Relaxed surfaces of Ni2TcB2 (C2/m)

Miller indices refer to the conventional cell with roughly a = 9.7 Å, b = 3.0 Å, c = 7.0 Å, beta = 110.0°. A slab's termination, or an adsorbate's site, needn't be the most stable one. Unless it was free, the lattice is the bulk crystal's, which may come from another functional.

A (20-1) slab (12 B, 12 Ni and 6 Tc atoms), relaxed in r2SCAN:
30
Lattice="2.9976 0 0 1.4988 7.0758 0 0 0 27.1073" pbc="T T F"
Ni 2.998 2.923 7.304
Ni 2.998 0.418 8.212
B 1.499 2.083 8.206
Tc 1.499 4.578 8.679
B 2.998 6.168 8.882
B 1.499 0.843 9.533
Tc 2.998 2.564 9.818
B 2.998 4.97 10.274
Ni 1.499 6.571 10.455
Ni 1.499 4.1 11.269
Ni 1.499 1.175 11.525
Ni 2.998 5.742 12.396
B 2.998 0.288 12.52
Tc 2.998 2.703 12.986
B 1.499 4.399 13.261
B 1.499 6.112 13.847
Tc 1.499 0.732 14.122
B 1.499 3.148 14.587
Ni 2.998 4.769 14.711
Ni 2.998 2.26 15.582
Ni 1.499 6.411 15.839
Ni 1.499 3.94 16.652
B 2.998 5.541 16.833
Tc 1.499 0.872 17.289
B 2.998 2.593 17.574
B 2.998 4.342 18.225
Tc 1.499 5.933 18.428
B 2.998 1.352 18.901
Ni 1.499 3.018 18.895
Ni 1.499 0.512 19.803

A (31-2) slab (24 B, 24 Ni and 12 Tc atoms), relaxed in r2SCAN:
60
Lattice="6.4895 0 0 0.9464 7.1706 0 0 0 25.219" pbc="T T F"
B 2.887 3.667 7.4
B 4.168 6.655 7.518
Ni 0.857 3.577 7.612
Ni 6.004 5.832 7.622
B 4.475 0.666 7.729
Ni 6.483 0.946 7.714
Tc 4.861 2.882 7.696
B 4.122 4.931 7.724
Tc 2.464 1.491 7.915
Ni 2.27 5.879 7.915
B 0.739 4.845 9.106
B 1.101 0.385 9.301
Tc 2.72 3.804 9.545
Ni 5.273 4.551 9.546
Ni 3.911 6.64 9.624
Ni 4.276 1.678 9.725
Ni 6.619 6.819 9.846
Tc 6.758 2.471 9.884
B 1.998 5.855 10.003
B 2.31 1.511 10.085
B 5.103 5.691 11.182
B 5.505 1.265 11.26
Ni 0.949 0.374 11.434
Tc 7.093 4.687 11.359
Ni 3.157 5.395 11.601
Ni 3.514 0.56 11.836
Ni 2.159 2.66 11.755
Tc 4.726 3.355 11.805
B 6.362 6.765 11.953
B 6.713 2.323 12.103
B 3.058 6.649 13.116
B 3.409 2.207 13.266
Ni 5.311 1.242 13.383
Tc 5.046 5.617 13.414
Ni 1.123 6.312 13.464
Ni 6.614 3.577 13.618
Ni 1.386 1.428 13.785
Tc 2.678 4.285 13.86
B 3.32 0.537 13.959
B 4.668 3.281 14.037
B 6.515 0.29 15.134
B 1.284 3.117 15.216
Tc 3.014 6.501 15.336
Ni 3.152 2.153 15.373
Ni 4.549 0.123 15.494
Ni 5.86 2.332 15.595
Ni 4.498 4.421 15.673
Tc 7.051 5.167 15.674
B 1.235 1.416 15.918
B 2.543 4.127 16.113
Tc 6.361 0.31 17.304
Ni 1.012 3.093 17.304
Ni 2.342 0.855 17.505
B 4.35 1.136 17.49
B 5.65 4.041 17.495
Tc 4.911 6.09 17.523
Ni 3.767 3.14 17.597
Ni 2.425 5.395 17.607
B 5.603 2.317 17.701
B 6.884 5.305 17.819
